Relaxed structures from a DFT study of HCN adsorbed on Rh(111) precovered with 2.0 CN per nm²

They can include metastable forms and reference structures, such as a clean host or a free molecule. Learned potentials proposed many of the starting structures, and made any amorphous part.

A slab (C3HN3Rh64), relaxed in rev-vdW-DF2 with the first 32 atoms held:
71
Lattice="10.7803 0 0 -5.3901 9.336 0 0 0 22.5" pbc="T T F"
Rh 0 1.556 6
Rh 2.695 1.556 6
Rh 5.39 1.556 6
Rh 8.085 1.556 6
Rh -1.347 3.89 6
Rh 1.347 3.89 6
Rh 4.043 3.89 6
Rh 6.738 3.89 6
Rh -2.695 6.224 6
Rh 0 6.224 6
Rh 2.695 6.224 6
Rh 5.39 6.224 6
Rh -4.043 8.558 6
Rh -1.348 8.558 6
Rh 1.348 8.558 6
Rh 4.043 8.558 6
Rh 1.347 0.778 8.2
Rh 4.043 0.778 8.2
Rh 6.738 0.778 8.2
Rh 9.433 0.778 8.2
Rh 0 3.112 8.2
Rh 2.695 3.112 8.2
Rh 5.39 3.112 8.2
Rh 8.085 3.112 8.2
Rh -1.347 5.446 8.2
Rh 1.347 5.446 8.2
Rh 4.043 5.446 8.2
Rh 6.738 5.446 8.2
Rh -2.695 7.78 8.2
Rh 0 7.78 8.2
Rh 2.695 7.78 8.2
Rh 5.39 7.78 8.2
Rh 8.088 0.013 10.379
Rh -1.347 2.331 10.354
Rh 1.356 2.312 10.388
Rh 4.036 2.336 10.354
Rh 6.727 2.33 10.39
Rh -0.015 4.654 10.378
Rh 2.691 4.66 10.366
Rh 5.397 4.668 10.377
Rh 8.075 4.668 10.371
Rh -1.364 7 10.374
Rh 1.343 6.999 10.364
Rh 4.053 7.01 10.367
Rh 6.727 7.008 10.364
Rh -2.704 9.334 10.37
Rh -0.008 9.333 10.357
Rh 5.385 9.334 10.362
Rh 1.334 3.929 12.519
Rh 6.73 3.882 12.51
Rh 0.001 6.228 12.526
Rh 2.692 6.236 12.528
Rh -1.306 8.538 12.507
Rh 1.357 8.54 12.524
Rh 4.029 8.546 12.519
Rh 0.052 1.528 12.615
Rh 2.685 1.548 12.579
Rh 5.406 1.522 12.578
Rh 8.059 1.529 12.577
Rh -1.344 3.923 12.573
Rh 4.017 3.945 12.599
Rh -2.691 6.24 12.634
Rh 5.349 6.223 12.633
Rh -4.04 8.587 12.609
C -1.135 2.211 13.98
C 4.071 2.596 13.98
N 6.604 6.296 14.173
C -3.558 7.452 14.201
N 4.05 1.485 14.504
N 8.687 2.783 14.493
H -3.07 7.866 15.098

A slab (C3HN3Rh64), relaxed in rev-vdW-DF2 with the first 32 atoms held:
71
Lattice="10.7803 0 0 -5.3901 9.336 0 0 0 22.5" pbc="T T F"
Rh 0 1.556 6
Rh 2.695 1.556 6
Rh 5.39 1.556 6
Rh 8.085 1.556 6
Rh -1.347 3.89 6
Rh 1.347 3.89 6
Rh 4.043 3.89 6
Rh 6.738 3.89 6
Rh -2.695 6.224 6
Rh 0 6.224 6
Rh 2.695 6.224 6
Rh 5.39 6.224 6
Rh -4.043 8.558 6
Rh -1.348 8.558 6
Rh 1.348 8.558 6
Rh 4.043 8.558 6
Rh 1.347 0.778 8.2
Rh 4.043 0.778 8.2
Rh 6.738 0.778 8.2
Rh 9.433 0.778 8.2
Rh 0 3.112 8.2
Rh 2.695 3.112 8.2
Rh 5.39 3.112 8.2
Rh 8.085 3.112 8.2
Rh -1.347 5.446 8.2
Rh 1.347 5.446 8.2
Rh 4.043 5.446 8.2
Rh 6.738 5.446 8.2
Rh -2.695 7.78 8.2
Rh 0 7.78 8.2
Rh 2.695 7.78 8.2
Rh 5.39 7.78 8.2
Rh 8.078 0.009 10.375
Rh 1.35 2.335 10.357
Rh 4.049 2.328 10.364
Rh 6.737 2.331 10.358
Rh 9.423 2.33 10.363
Rh -2.702 4.679 10.398
Rh -0.006 4.676 10.363
Rh 2.708 4.684 10.381
Rh 5.407 4.671 10.377
Rh -4.041 7.006 10.368
Rh -1.35 7.007 10.358
Rh 1.348 7.016 10.363
Rh 4.046 7.005 10.358
Rh -2.693 9.334 10.364
Rh -0.001 9.326 10.39
Rh 5.38 9.328 10.393
Rh 0.02 1.567 12.524
Rh 2.681 1.587 12.529
Rh -1.294 3.896 12.515
Rh 1.357 3.887 12.516
Rh 4.014 3.894 12.516
Rh 0.029 6.189 12.53
Rh 5.416 6.189 12.536
Rh 5.34 1.554 12.604
Rh 8.136 1.563 12.627
Rh 6.74 3.885 12.631
Rh -2.644 6.179 12.573
Rh 2.741 6.174 12.569
Rh -4.093 8.608 12.595
Rh -1.296 8.563 12.577
Rh 1.301 8.595 12.588
Rh 4.095 8.559 12.574
C -2.94 7.912 13.975
C 2.447 7.901 13.977
C 6.112 2.51 14.205
N 7.419 2.587 14.172
N -1.994 7.352 14.508
N 3.396 7.367 14.527
H 5.521 2.71 15.112

A slab (C3HN3Rh64), relaxed in rev-vdW-DF2 with the first 32 atoms held:
71
Lattice="10.7803 0 0 -5.3901 9.336 0 0 0 22.5" pbc="T T F"
Rh 0 1.556 6
Rh 2.695 1.556 6
Rh 5.39 1.556 6
Rh 8.085 1.556 6
Rh -1.347 3.89 6
Rh 1.347 3.89 6
Rh 4.043 3.89 6
Rh 6.738 3.89 6
Rh -2.695 6.224 6
Rh 0 6.224 6
Rh 2.695 6.224 6
Rh 5.39 6.224 6
Rh -4.043 8.558 6
Rh -1.348 8.558 6
Rh 1.348 8.558 6
Rh 4.043 8.558 6
Rh 1.347 0.778 8.2
Rh 4.043 0.778 8.2
Rh 6.738 0.778 8.2
Rh 9.433 0.778 8.2
Rh 0 3.112 8.2
Rh 2.695 3.112 8.2
Rh 5.39 3.112 8.2
Rh 8.085 3.112 8.2
Rh -1.347 5.446 8.2
Rh 1.347 5.446 8.2
Rh 4.043 5.446 8.2
Rh 6.738 5.446 8.2
Rh -2.695 7.78 8.2
Rh 0 7.78 8.2
Rh 2.695 7.78 8.2
Rh 5.39 7.78 8.2
Rh 1.348 7.018 10.346
Rh 5.397 0.01 10.366
Rh 8.094 0.002 10.385
Rh 1.346 2.329 10.362
Rh 4.039 2.342 10.365
Rh 6.731 2.339 10.361
Rh 9.436 2.323 10.38
Rh 0.006 4.662 10.375
Rh 2.692 4.671 10.381
Rh 5.386 4.674 10.376
Rh 8.083 4.659 10.36
Rh -1.35 7.004 10.363
Rh 4.034 7.007 10.362
Rh 6.727 7.001 10.365
Rh -2.704 9.332 10.358
Rh 5.389 9.333 10.373
Rh -1.354 3.924 12.517
Rh 4.025 3.887 12.505
Rh -2.689 6.221 12.521
Rh -0.012 6.253 12.526
Rh -3.999 8.538 12.51
Rh 1.333 8.549 12.515
Rh -1.343 8.556 12.528
Rh 2.735 1.522 12.597
Rh 5.363 1.537 12.592
Rh 8.147 1.527 12.581
Rh 0.005 1.551 12.602
Rh 6.731 3.93 12.585
Rh 1.322 3.952 12.577
Rh 2.65 6.229 12.607
Rh 5.393 6.222 12.64
Rh 4.052 8.582 12.632
C 1.41 2.276 13.943
C 6.643 2.332 13.937
C 3.871 6.373 14.2
N 4.606 7.458 14.181
N 7.553 2.047 14.702
N 1.37 3.22 14.719
H 3.726 5.745 15.093

A slab (C3HN3Rh64), relaxed in rev-vdW-DF2 with the first 32 atoms held:
71
Lattice="10.7803 0 0 -5.3901 9.336 0 0 0 22.5" pbc="T T F"
Rh 0 1.556 6
Rh 2.695 1.556 6
Rh 5.39 1.556 6
Rh 8.085 1.556 6
Rh -1.347 3.89 6
Rh 1.347 3.89 6
Rh 4.043 3.89 6
Rh 6.738 3.89 6
Rh -2.695 6.224 6
Rh 0 6.224 6
Rh 2.695 6.224 6
Rh 5.39 6.224 6
Rh -4.043 8.558 6
Rh -1.348 8.558 6
Rh 1.348 8.558 6
Rh 4.043 8.558 6
Rh 1.347 0.778 8.2
Rh 4.043 0.778 8.2
Rh 6.738 0.778 8.2
Rh 9.433 0.778 8.2
Rh 0 3.112 8.2
Rh 2.695 3.112 8.2
Rh 5.39 3.112 8.2
Rh 8.085 3.112 8.2
Rh -1.347 5.446 8.2
Rh 1.347 5.446 8.2
Rh 4.043 5.446 8.2
Rh 6.738 5.446 8.2
Rh -2.695 7.78 8.2
Rh 0 7.78 8.2
Rh 2.695 7.78 8.2
Rh 5.39 7.78 8.2
Rh -1.349 2.336 10.355
Rh 1.349 2.302 10.402
Rh 4.039 2.334 10.353
Rh 6.74 2.315 10.406
Rh -0.002 4.656 10.366
Rh 2.692 4.657 10.365
Rh 5.398 4.663 10.377
Rh 8.079 4.667 10.377
Rh -1.362 6.996 10.375
Rh 1.343 6.995 10.366
Rh 4.053 7.003 10.369
Rh 6.73 7.001 10.364
Rh -2.701 9.329 10.369
Rh -0.008 9.329 10.358
Rh 2.702 9.332 10.361
Rh 5.384 9.33 10.357
Rh 1.336 3.924 12.518
Rh 6.732 3.875 12.51
Rh 0.003 6.228 12.53
Rh 2.691 6.231 12.529
Rh -1.309 8.538 12.509
Rh 1.355 8.535 12.524
Rh 4.027 8.534 12.517
Rh 0.025 1.531 12.586
Rh 2.676 1.546 12.578
Rh 5.416 1.52 12.586
Rh 8.067 1.524 12.578
Rh -1.344 3.944 12.599
Rh 4.02 3.94 12.602
Rh -2.696 6.235 12.642
Rh 5.35 6.219 12.633
Rh -4.042 8.589 12.6
C -1.351 2.601 13.983
C 4.06 2.578 13.972
N 6.6 6.311 14.178
C -3.566 7.469 14.199
N 4.038 1.464 14.493
N 9.443 1.489 14.505
H -3.081 7.892 15.093

A slab (C3HN3Rh64), relaxed in rev-vdW-DF2 with the first 32 atoms held:
71
Lattice="10.7803 0 0 -5.3901 9.336 0 0 0 22.5" pbc="T T F"
Rh 0 1.556 6
Rh 2.695 1.556 6
Rh 5.39 1.556 6
Rh 8.085 1.556 6
Rh -1.347 3.89 6
Rh 1.347 3.89 6
Rh 4.043 3.89 6
Rh 6.738 3.89 6
Rh -2.695 6.224 6
Rh 0 6.224 6
Rh 2.695 6.224 6
Rh 5.39 6.224 6
Rh -4.043 8.558 6
Rh -1.348 8.558 6
Rh 1.348 8.558 6
Rh 4.043 8.558 6
Rh 1.347 0.778 8.2
Rh 4.043 0.778 8.2
Rh 6.738 0.778 8.2
Rh 9.433 0.778 8.2
Rh 0 3.112 8.2
Rh 2.695 3.112 8.2
Rh 5.39 3.112 8.2
Rh 8.085 3.112 8.2
Rh -1.347 5.446 8.2
Rh 1.347 5.446 8.2
Rh 4.043 5.446 8.2
Rh 6.738 5.446 8.2
Rh -2.695 7.78 8.2
Rh 0 7.78 8.2
Rh 2.695 7.78 8.2
Rh 5.39 7.78 8.2
Rh 6.725 2.338 10.35
Rh -4.046 7.011 10.344
Rh 0.005 0.014 10.399
Rh 2.693 0.004 10.367
Rh 8.078 0 10.357
Rh 1.346 2.332 10.35
Rh 4.048 2.317 10.388
Rh 9.412 2.318 10.385
Rh -2.696 4.672 10.389
Rh -0.016 4.662 10.356
Rh 2.686 4.654 10.377
Rh 5.386 4.673 10.376
Rh -1.359 7.007 10.354
Rh 1.34 7.005 10.358
Rh 4.045 7.004 10.361
Rh -0.029 9.325 10.397
Rh -1.353 3.91 12.52
Rh 4.029 3.933 12.517
Rh 0.025 6.215 12.517
Rh 2.701 6.234 12.521
Rh 1.339 8.514 12.521
Rh 4.003 8.555 12.524
Rh -0.049 1.548 12.576
Rh 5.361 1.529 12.572
Rh 8.084 1.523 12.573
Rh 2.719 1.568 12.603
Rh 1.341 3.937 12.565
Rh 6.717 3.912 12.592
Rh -2.687 6.161 12.591
Rh 5.364 6.233 12.591
Rh -4.116 8.579 12.596
Rh -1.317 8.559 12.601
N -2.699 7.795 13.949
C 1.534 2.239 13.981
C 6.729 2.579 13.994
C -3.816 7.106 14.095
N 6.738 1.482 14.537
N 0.573 2.751 14.541
H 6.532 6.825 15.065
